Relaxed structures: Pm-3m TmTl(100) on Fm-3m MnSe(100)

2 cells of TmTl(100) on 1 of MnSe(100), with [010] along [011]; the film is strained by +3.0% and +2.9% in the plane and −5.1% along its normal. The learned potential PET-MAD placed the film on the substrate, for up to three pairs of terminations. DFT then relaxed up to 6 Å on each side of the interface, with the rest of the substrate held and the rest of the film rigid, and the same atoms of each slab alone.

The interface (18 Mn, 18 Se, 8 Tl and 8 Tm atoms), relaxed in r2SCAN+rVV10:
52
Lattice="3.8196 0 0 0 7.63 0 0 0 50.4" pbc="T T F"
Se 1.908 1.881 6.705
Se 1.908 5.695 6.705
Mn 3.817 3.79 6.928
Mn 3.817 7.606 6.928
Mn 1.91 1.881 9.456
Mn 1.91 5.696 9.457
Se 0 3.786 9.565
Se 0 7.6 9.566
Se 1.91 1.88 12.272
Mn 0 3.788 12.272
Se 1.91 5.695 12.272
Mn 0 7.603 12.272
Mn 1.91 1.885 14.971
Se 0 3.792 14.971
Mn 1.91 5.7 14.971
Se 0 7.607 14.971
Se 1.91 1.889 17.67
Mn 0 3.797 17.67
Se 1.91 5.704 17.67
Mn 0 7.612 17.67
Mn 1.91 1.894 20.37
Se 0 3.801 20.37
Mn 1.91 5.709 20.37
Se 0 7.616 20.37
Se 1.91 1.898 23.069
Mn 0 3.806 23.069
Se 1.91 5.713 23.069
Mn 0 7.621 23.069
Se 0 3.773 25.753
Se 0 7.588 25.753
Mn 1.91 1.852 25.868
Mn 1.91 5.667 25.868
Mn 0.002 0.109 28.301
Mn 0.002 3.924 28.301
Se 1.911 1.974 28.656
Se 1.911 5.789 28.656
Tm 1.912 0.043 30.79
Tm 1.912 3.858 30.79
Tl 0.003 1.945 32.586
Tl 0.003 5.759 32.586
Tm 1.913 0.03 34.475
Tm 1.914 3.845 34.476
Tl 0.003 1.934 36.223
Tl 0.003 5.749 36.223
Tm 1.913 0.027 37.982
Tm 1.913 3.842 37.982
Tl 0.01 1.937 39.859
Tl 0.01 5.752 39.859
Tm 1.912 0.025 41.66
Tm 1.912 3.841 41.66
Tl 0.003 1.929 43.325
Tl 0.003 5.744 43.325

The slab of Fm-3m MnSe(100) alone (18 Mn and 18 Se atoms), relaxed in r2SCAN+rVV10:
36
Lattice="3.8196 0 0 0 7.63 0 0 0 35.84" pbc="T T F"
Se 1.908 1.881 6.956
Se 1.908 5.695 6.956
Mn 3.817 3.79 7.179
Mn 3.817 7.606 7.18
Mn 1.91 1.881 9.707
Mn 1.91 5.696 9.708
Se 0 3.786 9.816
Se 0 7.6 9.817
Se 1.91 1.88 12.523
Mn 0 3.788 12.523
Se 1.91 5.695 12.523
Mn 0 7.603 12.523
Mn 1.91 1.885 15.222
Se 0 3.792 15.222
Mn 1.91 5.7 15.222
Se 0 7.607 15.222
Se 1.91 1.889 17.922
Mn 0 3.797 17.922
Se 1.91 5.704 17.922
Mn 0 7.612 17.922
Mn 1.91 1.894 20.621
Se 0 3.801 20.621
Mn 1.91 5.709 20.621
Se 0 7.616 20.621
Se 1.91 1.898 23.32
Mn 0 3.806 23.32
Se 1.91 5.713 23.32
Mn 0 7.621 23.32
Se 0.002 3.788 26.006
Se 0.002 7.603 26.006
Mn 1.912 1.867 26.14
Mn 1.912 5.682 26.14
Mn 0.003 0.026 28.595
Mn 0.003 3.841 28.595
Se 1.913 1.908 28.851
Se 1.913 5.723 28.851

The strained slab of Pm-3m TmTl(100) alone (8 Tl and 8 Tm atoms), relaxed in r2SCAN+rVV10:
16
Lattice="3.8196 0 0 0 7.63 0 0 0 25.6" pbc="T T F"
Tm 1.913 0.005 6.693
Tm 1.916 3.821 6.693
Tl 0.005 1.914 8.264
Tl 0.005 5.729 8.266
Tm 1.917 0.005 10.157
Tm 1.912 3.82 10.157
Tl 0.006 1.913 11.954
Tl 0.006 5.728 11.954
Tm 1.916 0.005 13.713
Tm 1.916 3.82 13.713
Tl 0.013 1.916 15.59
Tl 0.013 5.731 15.59
Tm 1.915 0.004 17.39
Tm 1.915 3.819 17.39
Tl 0.006 1.907 19.056
Tl 0.006 5.722 19.056

The interface (18 Mn, 18 Se, 8 Tl and 8 Tm atoms), relaxed in r2SCAN+rVV10:
52
Lattice="3.8196 0 0 0 7.63 0 0 0 51.2" pbc="T T F"
Se 1.908 1.881 6.77
Se 1.908 5.695 6.771
Mn 3.817 3.79 6.994
Mn 3.817 7.606 6.994
Mn 1.91 1.881 9.521
Mn 1.91 5.696 9.522
Se 0 3.786 9.63
Se 0 7.6 9.631
Se 1.91 1.88 12.337
Mn 0 3.788 12.337
Se 1.91 5.695 12.337
Mn 0 7.603 12.337
Mn 1.91 1.885 15.037
Se 0 3.792 15.037
Mn 1.91 5.7 15.037
Se 0 7.607 15.037
Se 1.91 1.889 17.736
Mn 0 3.797 17.736
Se 1.91 5.704 17.736
Mn 0 7.612 17.736
Mn 1.91 1.894 20.435
Se 0 3.801 20.435
Mn 1.91 5.709 20.435
Se 0 7.616 20.435
Se 1.91 1.898 23.134
Mn 0 3.806 23.134
Se 1.91 5.713 23.134
Mn 0 7.621 23.134
Se 3.818 3.801 25.842
Se 3.818 7.616 25.842
Mn 1.908 1.887 25.904
Mn 1.908 5.702 25.906
Mn 3.819 0.019 28.488
Mn 0 3.834 28.487
Se 1.909 1.914 28.62
Se 1.909 5.729 28.622
Tl 1.9 1.961 31.819
Tl 1.899 5.769 31.819
Tm 3.811 0.05 33.511
Tm 3.81 3.864 33.518
Tl 1.906 1.969 35.404
Tl 1.905 5.788 35.404
Tm 3.814 0.062 37.273
Tm 3.814 3.877 37.273
Tl 1.904 1.97 39.032
Tl 1.904 5.785 39.032
Tm 3.81 0.06 40.856
Tm 3.81 3.875 40.856
Tl 1.902 1.968 42.794
Tl 1.902 5.783 42.794
Tm 3.805 0.055 44.42
Tm 3.805 3.87 44.42

The strained slab of Pm-3m TmTl(100) alone (8 Tl and 8 Tm atoms), relaxed in r2SCAN+rVV10:
16
Lattice="3.8196 0 0 0 7.63 0 0 0 25.6" pbc="T T F"
Tl 1.904 2.046 6.537
Tl 1.905 5.723 6.537
Tm 3.814 0.07 8.085
Tm 3.813 3.884 8.262
Tl 1.907 1.933 10.046
Tl 1.912 5.839 10.045
Tm 3.815 0.069 11.914
Tm 3.815 3.884 11.914
Tl 1.905 1.977 13.673
Tl 1.905 5.792 13.673
Tm 3.811 0.068 15.497
Tm 3.811 3.883 15.497
Tl 1.903 1.975 17.435
Tl 1.903 5.79 17.435
Tm 3.807 0.062 19.061
Tm 3.807 3.877 19.061
